Relaxed point defects in K2Zn3O4 (C2/c)

Each is one defect in a periodic cell, named by the atoms that it adds and removes. Nearby atoms may have rearranged, and its site needn't be the most stable one. Unless it was free, the lattice is the bulk crystal's, which may come from another functional.

Zn in place of one O atom (K20O39Zn31, charge +4), loosely relaxed in r2SCAN:
90
Lattice="8.6324 3.1795 -5.5664 7.3724 -9.5384 0.0003 -4.8525 3.1795 -11.1336" pbc="T T T"
Zn 10.747 -3.313 -15.305
O 6.898 -0.778 -15.124
Zn 7.751 -2.465 -14.412
O 9.659 -2.11 -14.135
K 4.813 2.282 -13.916
K 8.647 0.777 -13.823
K 1.378 3.913 -13.842
O 3.968 -1.167 -13.675
O 3.859 5.156 -13.658
Zn 5.871 -0.761 -13.437
O 6.766 -2.404 -12.703
Zn 10.132 -3.08 -12.505
Zn 2.816 0.057 -12.522
O 6.289 0.77 -12.323
O -1.061 3.905 -12.286
Zn 7.224 -3.944 -11.67
Zn -0.202 -0.758 -11.598
Zn 7.164 2.403 -11.541
O 9.097 -4.312 -11.308
K 4.303 -2.397 -11.283
O 1.697 -1.181 -11.332
K 0.699 -3.973 -11.072
K 8.189 -0.728 -11.093
K 0.832 2.354 -11.139
K 4.166 3.9 -11.094
O 3.284 -5.236 -10.852
O 10.709 -2.006 -10.921
O 3.313 1.098 -10.901
Zn 5.157 -5.546 -10.787
Zn 5.215 0.733 -10.684
O 6.18 -3.898 -9.97
O -1.32 -0.693 -9.923
O 6.09 2.372 -9.912
Zn 2.192 -0.126 -9.752
Zn 9.556 -3.245 -9.723
O 13.101 -3.982 -9.599
O 5.596 -0.798 -9.522
O 5.625 -6.439 -8.973
Zn 6.602 -2.307 -8.904
Zn 6.588 3.882 -8.824
K 2.957 -3.567 -8.726
Zn -0.748 0.595 -8.674
O 1.075 1.107 -8.592
O 8.446 -2.004 -8.549
K 3.76 2.337 -8.384
K 8.194 -5.83 -8.333
Zn 5.579 -4.699 -8.306
K 10.89 -0.677 -8.308
K 7.545 0.792 -8.293
O 10.164 -4.209 -8.12
O 2.689 -1.078 -8.071
Zn 4.535 -0.635 -7.941
Zn -2.955 2.107 -7.895
Zn 12.062 -3.933 -7.841
O 5.331 -3.099 -7.363
O 12.898 -5.606 -7.16
O -1.853 0.805 -7.098
Zn 9.008 -3.055 -6.955
Zn 1.587 0.122 -6.913
O 12.376 -2.371 -6.766
O 5.098 0.673 -6.716
Zn 5.93 2.409 -6.029
O 7.854 -4.387 -5.859
O 0.436 -1.108 -5.802
O 7.839 2.03 -5.798
Zn 6.068 -3.841 -5.738
K 10.429 -5.605 -5.624
K 2.964 -2.44 -5.624
K 10.326 0.785 -5.61
K 6.968 -7.15 -5.459
K 6.99 -0.695 -5.43
O 9.417 -2.07 -5.313
O 2.089 1.141 -5.321
Zn 11.333 -2.431 -5.094
Zn 3.982 0.704 -5.062
Zn 3.807 -5.586 -4.739
O 12.257 -7.187 -4.371
O 4.862 -4.026 -4.333
Zn 8.394 -3.345 -4.159
Zn 0.971 -0.12 -4.16
O 4.378 -0.85 -3.988
Zn 5.271 -2.436 -3.189
O 7.208 -8.402 -3.024
O 7.178 -2.143 -3.048
K 9.749 -7.147 -2.869
K 6.341 -5.663 -2.638
O 1.426 -1.121 -2.515
Zn 3.326 -0.764 -2.32
O 4.214 -2.401 -1.547
Zn 0.276 0.124 -1.395

Zn in place of one O atom (K20O39Zn31, charge -2), loosely relaxed in r2SCAN:
90
Lattice="8.6324 3.1795 -5.5664 7.3724 -9.5384 0.0003 -4.8525 3.1795 -11.1336" pbc="T T T"
Zn 10.865 -3.388 -15.368
O 6.979 -0.828 -15.1
O 3.974 4.397 -14.658
Zn 7.899 -2.472 -14.336
O 9.807 -2.155 -14.151
K 4.932 2.155 -13.987
K 1.492 4.052 -13.789
O 4.001 -1.157 -13.65
Zn 5.919 -0.784 -13.441
O 6.811 -2.4 -12.692
Zn 2.846 0.077 -12.492
Zn 10.593 -2.793 -12.328
O 6.308 0.708 -12.265
O -1.034 4.051 -12.306
Zn 7.296 -3.904 -11.559
Zn -0.157 -0.744 -11.592
Zn 7.149 2.427 -11.65
O 9.235 -4.162 -11.361
K 4.391 -2.434 -11.295
O 1.765 -1.188 -11.336
K 4.331 4.004 -11.343
K 0.767 -3.992 -11.077
K 0.856 2.435 -11.105
O 3.37 -5.154 -10.96
K 8.057 -0.776 -10.933
O 3.328 1.13 -10.878
Zn 5.267 -5.616 -10.593
Zn 5.225 0.733 -10.611
O 10.469 -1.662 -10.493
O 6.198 -3.942 -9.905
O -1.123 -0.914 -9.883
O -1.539 2.193 -9.918
O 6.129 2.413 -9.94
Zn 2.221 -0.127 -9.717
O 12.978 -3.918 -9.561
Zn 9.547 -3.177 -9.647
O 5.576 -0.821 -9.512
Zn -0.764 0.704 -8.879
Zn 6.509 3.965 -8.829
K 3.454 -3.652 -8.689
Zn 6.486 -2.479 -8.676
O 1.133 1.158 -8.574
Zn -3.008 2.067 -8.499
K 3.608 2.48 -8.467
K 7.574 -5.657 -8.35
O 8.358 -2.003 -8.412
K 7.495 0.784 -8.27
K 0.167 -2.484 -8.179
K 10.935 -0.648 -8.207
O 10.008 -4.314 -8.072
O 2.681 -1.136 -8.071
Zn 11.913 -3.878 -7.89
Zn 4.599 -0.73 -7.795
O -1.906 0.718 -7.257
O 12.798 -5.52 -7.178
Zn 4.479 -5.722 -7.108
O 5.504 -2.305 -6.981
Zn 8.852 -3.113 -6.885
Zn 1.597 0.139 -6.943
O 12.418 -2.382 -6.773
O 4.954 0.853 -6.774
Zn 5.855 2.496 -6.072
Zn 5.795 -4.047 -6.044
O 7.751 2.213 -6.032
O 0.434 -1.082 -5.807
O 7.774 -4.377 -5.733
K 10.277 0.661 -5.665
K 6.84 -7.182 -5.566
K 10.362 -5.578 -5.603
K 3.025 -2.384 -5.526
K 7.001 -0.635 -5.36
O 9.482 -2.157 -5.279
O 2.083 1.163 -5.319
Zn 11.402 -2.484 -5.085
Zn 3.997 0.753 -5.051
Zn 3.768 -5.425 -4.884
O 12.25 -7.122 -4.358
O 4.905 -3.934 -4.197
Zn 0.947 -0.085 -4.184
Zn 8.255 -3.354 -4.146
O 4.431 -0.721 -3.904
Zn 5.312 -2.381 -3.191
O 7.171 -8.346 -3.097
O 7.23 -2.071 -2.963
K 9.799 -7.135 -2.853
K 6.273 -5.626 -2.721
O 1.486 -1.059 -2.557
Zn 3.389 -0.698 -2.202
O 4.293 -2.356 -1.502
Zn 0.342 0.211 -1.448

Zn in place of one O atom (K20O39Zn31, charge +3, atomic moments summing to 0.7 μB), loosely relaxed in r2SCAN:
90
Lattice="8.6324 3.1795 -5.5664 7.3724 -9.5384 0.0003 -4.8525 3.1795 -11.1336" pbc="T T T"
K 9.325 -0.816 -16.62
Zn 10.794 -3.318 -15.279
O 6.904 -0.764 -15.098
Zn 7.739 -2.465 -14.376
O 9.645 -2.119 -14.134
K 4.839 2.387 -13.927
K 1.386 3.931 -13.857
O 3.961 -1.174 -13.665
O 3.909 5.181 -13.636
Zn 5.86 -0.747 -13.424
O 6.738 -2.414 -12.665
Zn 10.153 -3.082 -12.503
Zn 2.835 0.071 -12.508
O 6.274 0.795 -12.33
O -1.074 3.924 -12.331
Zn 7.201 -3.962 -11.631
Zn -0.195 -0.741 -11.58
Zn 7.141 2.448 -11.547
O 9.084 -4.313 -11.305
K 4.305 -2.441 -11.261
O 1.706 -1.177 -11.323
K 8.182 -0.724 -11.103
K 0.81 2.359 -11.141
K 4.167 3.886 -11.089
O 3.302 -5.237 -10.854
O 10.715 -2.015 -10.914
O 3.32 1.103 -10.882
Zn 5.176 -5.636 -10.788
Zn 5.226 0.715 -10.674
O 6.191 -4.047 -9.864
O -1.316 -0.649 -9.923
O 6.092 2.357 -9.895
Zn 9.581 -3.24 -9.727
Zn 2.176 -0.112 -9.735
O 13.085 -3.974 -9.584
O 5.621 -0.833 -9.543
O -1.673 2.789 -9.205
Zn 6.602 -2.383 -8.894
Zn -0.859 0.808 -8.751
Zn 6.575 3.884 -8.826
K 2.933 -3.561 -8.705
O 8.45 -2.011 -8.56
O 1.049 1.114 -8.591
K 3.76 2.284 -8.361
K 8.165 -5.797 -8.35
K -0.015 -2.282 -8.27
K 10.959 -0.728 -8.341
K 7.548 0.768 -8.294
Zn 5.465 -4.873 -8.244
O 10.166 -4.204 -8.113
O 2.692 -1.054 -8.057
Zn 4.581 -0.742 -7.917
Zn 12.065 -3.918 -7.846
Zn 4.47 -7.186 -7.702
O 5.303 -2.981 -7.417
O 12.889 -5.613 -7.155
O -1.882 0.849 -7.069
Zn 9.007 -3.043 -6.951
Zn 1.547 0.142 -6.922
O 12.395 -2.38 -6.734
O 5.11 0.649 -6.727
Zn 5.934 2.396 -6.026
Zn 6.026 -3.877 -5.867
O 7.855 -4.352 -5.846
O 0.417 -1.101 -5.793
O 7.841 2.03 -5.782
K 10.44 -5.577 -5.627
K 2.959 -2.44 -5.623
K 10.328 0.792 -5.608
K 6.984 -7.133 -5.439
K 6.978 -0.739 -5.444
O 9.427 -2.062 -5.305
O 2.086 1.14 -5.317
Zn 11.344 -2.399 -5.064
Zn 3.981 0.702 -5.086
Zn 3.89 -5.61 -4.918
O 12.24 -7.174 -4.373
O 4.889 -4.027 -4.371
Zn 0.96 -0.123 -4.157
Zn 8.383 -3.331 -4.148
O 4.388 -0.851 -4.003
Zn 5.286 -2.453 -3.224
O 7.201 -8.404 -3.013
O 7.189 -2.121 -3.028
K 9.744 -7.145 -2.876
K 6.312 -5.64 -2.636
O 1.428 -1.127 -2.517
Zn 3.333 -0.772 -2.337
O 4.233 -2.407 -1.574
Zn 0.274 0.12 -1.388

Zn in place of one O atom (K20O39Zn31, charge -1, atomic moments summing to 0.7 μB), loosely relaxed in r2SCAN:
90
Lattice="8.6324 3.1795 -5.5664 7.3724 -9.5384 0.0003 -4.8525 3.1795 -11.1336" pbc="T T T"
Zn 10.802 -3.411 -15.426
O 6.996 -0.805 -15.099
O 3.882 4.378 -14.686
Zn 7.899 -2.467 -14.344
O 9.821 -2.169 -14.156
K 4.91 2.14 -13.98
K 1.445 4.015 -13.773
O 4.006 -1.145 -13.662
Zn 5.923 -0.778 -13.443
O 6.82 -2.401 -12.698
Zn 2.851 0.082 -12.487
Zn 10.586 -2.88 -12.41
O 6.315 0.71 -12.262
O -1.038 4.032 -12.29
Zn 7.293 -3.905 -11.568
Zn -0.165 -0.739 -11.595
Zn 7.135 2.432 -11.635
O 9.243 -4.169 -11.399
K 4.395 -2.426 -11.302
O 1.752 -1.182 -11.338
K 4.286 3.948 -11.219
K 0.762 -3.981 -11.08
K 0.81 2.418 -11.056
K 8.125 -0.771 -10.988
O 3.353 -5.176 -10.947
O 3.325 1.121 -10.861
Zn 5.248 -5.601 -10.61
O 10.592 -1.759 -10.612
Zn 5.23 0.724 -10.609
O 6.207 -3.956 -9.905
O -1.165 -0.858 -9.896
O 6.13 2.401 -9.921
Zn 9.572 -3.203 -9.689
Zn 2.205 -0.133 -9.714
O -1.672 2.288 -9.716
O 13.011 -3.924 -9.554
O 5.592 -0.832 -9.522
Zn -0.831 0.731 -8.835
Zn 6.533 3.946 -8.818
K 3.458 -3.65 -8.696
Zn 6.52 -2.462 -8.717
O 1.082 1.138 -8.575
O 8.411 -2.011 -8.494
Zn -3.191 2.011 -8.37
K 3.601 2.438 -8.424
K 7.594 -5.639 -8.332
K 7.506 0.765 -8.284
K 0.156 -2.431 -8.214
K 10.915 -0.64 -8.243
O 10.029 -4.315 -8.107
O 2.697 -1.126 -8.071
Zn 11.927 -3.881 -7.881
Zn 4.622 -0.737 -7.803
O 12.801 -5.518 -7.183
O -1.979 0.742 -7.214
Zn 4.516 -5.722 -7.043
O 5.548 -2.318 -7.009
Zn 8.878 -3.093 -6.923
Zn 1.599 0.135 -6.947
O 12.403 -2.364 -6.785
O 4.969 0.833 -6.768
O 7.743 2.211 -6.076
Zn 5.847 2.49 -6.087
Zn 5.831 -4.013 -6.025
O 7.792 -4.36 -5.77
O 0.423 -1.076 -5.821
K 6.886 -7.194 -5.553
K 10.376 -5.552 -5.6
K 10.31 0.697 -5.646
K 3.058 -2.373 -5.546
O 9.476 -2.152 -5.302
K 7.023 -0.604 -5.347
O 2.089 1.162 -5.33
Zn 11.396 -2.463 -5.085
Zn 4 0.756 -5.056
Zn 3.866 -5.416 -4.783
O 12.259 -7.119 -4.363
O 4.954 -3.908 -4.181
Zn 8.254 -3.346 -4.16
Zn 0.95 -0.09 -4.197
O 4.414 -0.724 -3.909
Zn 5.312 -2.352 -3.158
O 7.189 -8.339 -3.104
O 7.229 -2.075 -2.96
K 9.809 -7.133 -2.864
K 6.317 -5.628 -2.694
O 1.479 -1.069 -2.571
Zn 3.369 -0.689 -2.221
O 4.265 -2.337 -1.484
Zn 0.346 0.211 -1.463

Zn in place of one K atom (K19O40Zn31, charge +1), relaxed in r2SCAN:
90
Lattice="8.6324 3.1795 -5.5664 7.3724 -9.5384 0.0003 -4.8525 3.1795 -11.1336" pbc="T T T"
Zn 10.81 -3.332 -15.31
O 6.901 -0.797 -15.116
Zn 7.783 -2.421 -14.424
O 9.673 -2.071 -14.127
K 4.865 2.435 -13.988
K 1.454 3.886 -13.893
O 3.96 -1.16 -13.685
O 3.953 5.205 -13.686
Zn 5.813 -0.643 -13.519
O 6.696 -2.368 -12.601
Zn 10.266 -3.066 -12.526
Zn 2.841 0.026 -12.488
O -1.101 3.95 -12.353
O 6.305 0.766 -12.317
Zn 7.286 -4.072 -11.702
Zn -0.243 -0.74 -11.611
Zn 7.185 2.464 -11.617
O 9.129 -4.359 -11.363
O 1.651 -1.126 -11.36
K 4.266 3.935 -11.214
K 0.851 -3.917 -11.081
Zn 5.556 -2.099 -11.093
K 8.369 -0.653 -11.097
K 0.798 2.333 -11.102
O 3.295 -5.311 -10.903
O 10.695 -2.065 -10.882
O 3.305 1.128 -10.887
Zn 5.192 -5.612 -10.705
Zn 5.194 0.823 -10.688
O 6.025 -3.767 -10.091
O -1.294 -0.773 -9.927
O 6.148 2.372 -9.925
Zn 9.623 -3.314 -9.736
O 5.545 -0.868 -9.668
Zn 2.201 -0.157 -9.744
O 12.99 -3.987 -9.554
O -1.697 2.452 -9.559
Zn -0.84 0.76 -8.835
Zn 6.524 3.915 -8.813
Zn 6.613 -2.488 -8.672
K 3.579 -3.816 -8.614
O 8.462 -2.05 -8.603
O 1.071 1.128 -8.594
K 11.006 -0.768 -8.414
K 3.588 2.435 -8.413
K 7.536 -5.616 -8.3
K 0.148 -2.37 -8.336
K 7.49 0.751 -8.281
O 10.048 -4.323 -8.1
O 2.673 -1.131 -8.091
Zn 4.598 -7.071 -7.897
Zn 11.969 -3.942 -7.855
Zn 4.555 -0.751 -7.856
O 12.865 -5.578 -7.124
O 5.483 -2.375 -7.143
O -1.88 0.81 -7.148
Zn 1.555 0.137 -6.952
Zn 8.977 -3.073 -6.938
O 4.95 -5.519 -6.816
O 12.361 -2.403 -6.766
O 4.985 0.78 -6.788
Zn 5.885 -3.938 -6.043
Zn 5.884 2.425 -6.03
O 7.797 -4.307 -5.828
O 0.451 -1.135 -5.815
O 7.781 1.994 -5.801
K 3.012 -2.441 -5.653
K 10.326 -5.631 -5.6
K 10.357 0.787 -5.632
K 6.862 -7.105 -5.481
K 6.875 -0.764 -5.477
O 9.414 -2.06 -5.31
O 2.042 1.151 -5.315
Zn 3.978 -5.631 -5.091
Zn 11.325 -2.436 -5.097
Zn 3.942 0.744 -5.066
O 4.874 -3.988 -4.356
O 12.227 -7.162 -4.32
Zn 8.262 -3.301 -4.177
Zn 0.933 -0.115 -4.178
O 4.387 -0.808 -4.006
Zn 5.28 -2.46 -3.244
O 7.166 -8.429 -3.022
O 7.187 -2.088 -2.987
K 9.587 -7.098 -2.713
K 6.247 -5.611 -2.675
O 1.413 -1.15 -2.554
Zn 3.324 -0.76 -2.342
O 4.204 -2.396 -1.589
Zn 0.258 0.069 -1.403

One K vacancy (K39O80Zn60, charge -1), relaxed in r2SCAN:
179
Lattice="1.2599 12.7178 -5.5667 8.6324 -9.5384 -5.5664 -13.4849 -6.3589 -5.5672" pbc="T T T"
Zn -3.882 -3.32 -15.317
K -2.408 -0.526 -14.345
O -4.998 -2.031 -14.188
K -5.958 0.775 -13.858
O -3.419 -4.34 -13.683
Zn -1.513 -3.902 -13.463
O -0.604 -5.554 -12.702
O -0.577 0.812 -12.735
Zn -4.478 -9.506 -12.499
Zn -4.503 -3.035 -12.548
Zn 2.825 0.124 -12.528
O -1.133 -2.352 -12.384
O -8.47 0.796 -12.338
Zn -0.202 -0.733 -11.659
Zn -0.213 -7.099 -11.604
Zn -7.544 -3.922 -11.624
Zn -7.567 2.444 -11.606
Zn 7.18 2.445 -11.599
O -5.704 -10.655 -11.374
O -5.633 -4.311 -11.397
O 1.711 -1.129 -11.369
O -5.653 2.047 -11.379
K -3.083 0.711 -11.286
K -3.108 -5.605 -11.215
K 4.263 -2.407 -11.198
K -10.468 3.941 -11.197
K -6.591 -7.146 -11.069
K 0.758 -3.926 -11.057
K -6.578 -0.745 -11.061
K 0.78 2.423 -11.066
K -6.582 5.607 -11.05
O -4.009 -14.872 -10.925
O -4.036 -8.405 -10.9
O 3.325 -5.214 -10.89
O -4.04 -2.039 -10.899
O 3.329 1.136 -10.888
O -4.044 4.321 -10.883
Zn -2.141 -8.853 -10.678
Zn -2.131 -2.43 -10.682
Zn -2.136 3.914 -10.658
Zn -9.502 0.727 -10.646
Zn 5.24 0.745 -10.648
O -1.242 -7.15 -9.922
O -8.553 -3.968 -9.934
O 6.134 -3.967 -9.92
O -1.209 -0.794 -9.939
O -8.596 2.378 -9.918
O 6.144 2.389 -9.914
O -1.231 5.563 -9.915
Zn -5.134 -9.685 -9.759
Zn -5.153 -3.303 -9.759
Zn 2.201 -6.465 -9.737
Zn 2.195 -0.106 -9.739
Zn -5.159 3.051 -9.742
Zn 2.213 6.24 -9.735
O -9.105 -7.149 -9.565
O -1.722 -3.962 -9.568
O 5.646 -0.791 -9.551
O -1.745 2.372 -9.566
O -9.082 5.55 -9.559
O 5.639 5.567 -9.551
O -1.663 -10.294 -9.519
O -9.1 -0.792 -9.539
Zn -0.825 -11.969 -8.892
Zn -8.194 -8.787 -8.823
Zn -0.828 -5.616 -8.832
Zn -8.163 -2.428 -8.85
Zn 6.555 -2.434 -8.807
Zn -0.824 0.741 -8.833
Zn -8.194 3.917 -8.819
Zn 6.573 3.938 -8.835
Zn -0.823 7.101 -8.823
O 1.105 -11.577 -8.591
O -6.285 -8.405 -8.598
O 1.084 -5.215 -8.582
O 8.458 -2.063 -8.565
O -6.243 -2.031 -8.609
O 1.083 1.154 -8.585
O -6.278 4.307 -8.587
O 1.089 7.493 -8.591
K 3.634 -10.299 -8.423
K -3.724 -7.132 -8.444
K 3.627 -3.932 -8.422
K -3.723 -0.75 -8.446
K -11.108 2.39 -8.416
K 3.64 2.438 -8.403
K -3.738 5.607 -8.426
K 0.155 -8.764 -8.265
K -7.23 -5.594 -8.267
K 7.53 -5.577 -8.26
K 0.149 -2.408 -8.271
K -7.243 0.744 -8.255
K 7.529 0.762 -8.267
K 0.147 3.931 -8.273
O -12.029 -1.133 -8.16
K -7.199 7.083 -8.244
O -4.66 -10.637 -8.091
O 2.698 -7.49 -8.109
O -4.666 -4.317 -8.122
O 2.684 -1.12 -8.107
O -4.676 2.04 -8.1
O 2.699 5.213 -8.105
O -4.676 8.398 -8.104
K -11.29 -3.806 -7.989
Zn -2.744 -10.26 -7.885
Zn -10.136 -7.084 -7.876
Zn 4.609 -7.098 -7.868
Zn -2.763 -3.914 -7.88
Zn 4.596 -0.726 -7.87
Zn -2.767 2.439 -7.872
Zn 4.608 5.608 -7.856
Zn -2.771 8.802 -7.874
Zn -10.135 -0.804 -7.803
O -9.232 -8.739 -7.137
O 5.516 -8.736 -7.129
O -1.85 -5.55 -7.136
O -9.095 -2.361 -7.135
O 5.473 -2.38 -7.149
O -1.85 0.804 -7.138
O 5.544 3.982 -7.145
O -1.861 7.164 -7.138
Zn -5.792 -9.405 -6.958
Zn 1.578 -6.24 -6.954
Zn -5.795 -3.055 -6.967
Zn -5.8 3.297 -6.953
Zn 1.585 6.47 -6.958
Zn 1.574 0.142 -6.948
O -2.353 -8.728 -6.763
O -9.682 -5.572 -6.774
O 5.007 -5.562 -6.775
O -2.345 -2.378 -6.777
O -9.718 0.791 -6.779
O 5.001 0.801 -6.764
O -2.364 3.979 -6.773
O -2.364 10.337 -6.773
Zn -1.453 -7.087 -6.034
Zn -8.809 -3.897 -6.029
Zn 5.893 -3.903 -6.04
Zn -1.447 -0.727 -6.033
Zn -1.461 5.629 -6.038
O 0.459 -7.49 -5.799
O -6.877 -4.325 -5.812
O 0.46 -1.114 -5.797
O -6.923 2.058 -5.798
O 0.447 5.233 -5.817
O 0.44 11.533 -5.81
K -4.364 -5.602 -5.658
K 3.011 -8.781 -5.635
K 2.994 -2.402 -5.635
K -4.369 0.755 -5.643
K 6.988 -7.09 -5.521
K -0.472 -3.931 -5.492
K -7.84 -0.728 -5.458
K -0.479 2.433 -5.472
K 2.972 3.909 -5.54
K -0.482 8.781 -5.481
O 2.068 -5.226 -5.323
O -5.296 -2.036 -5.33
O 2.063 1.165 -5.316
O 2.073 7.501 -5.337
Zn -10.727 -5.615 -5.094
Zn 3.984 -5.621 -5.085
Zn -3.391 -2.439 -5.096
Zn 3.971 0.782 -5.052
Zn -3.397 3.925 -5.083
O 4.855 -3.963 -4.352
O -2.494 -0.795 -4.355
O -9.757 -4.042 -4.326
Zn -6.43 -3.301 -4.179
Zn 0.971 -0.086 -4.161
Zn 0.946 6.258 -4.181
O -2.987 -3.975 -3.993
O -2.99 2.384 -3.991
Zn -2.089 0.74 -3.254
O -0.187 1.121 -3.007
K 2.384 -3.937 -2.853
K -1.117 -2.434 -2.712
O 1.444 -1.161 -2.561
Zn 0.302 0.056 -1.404
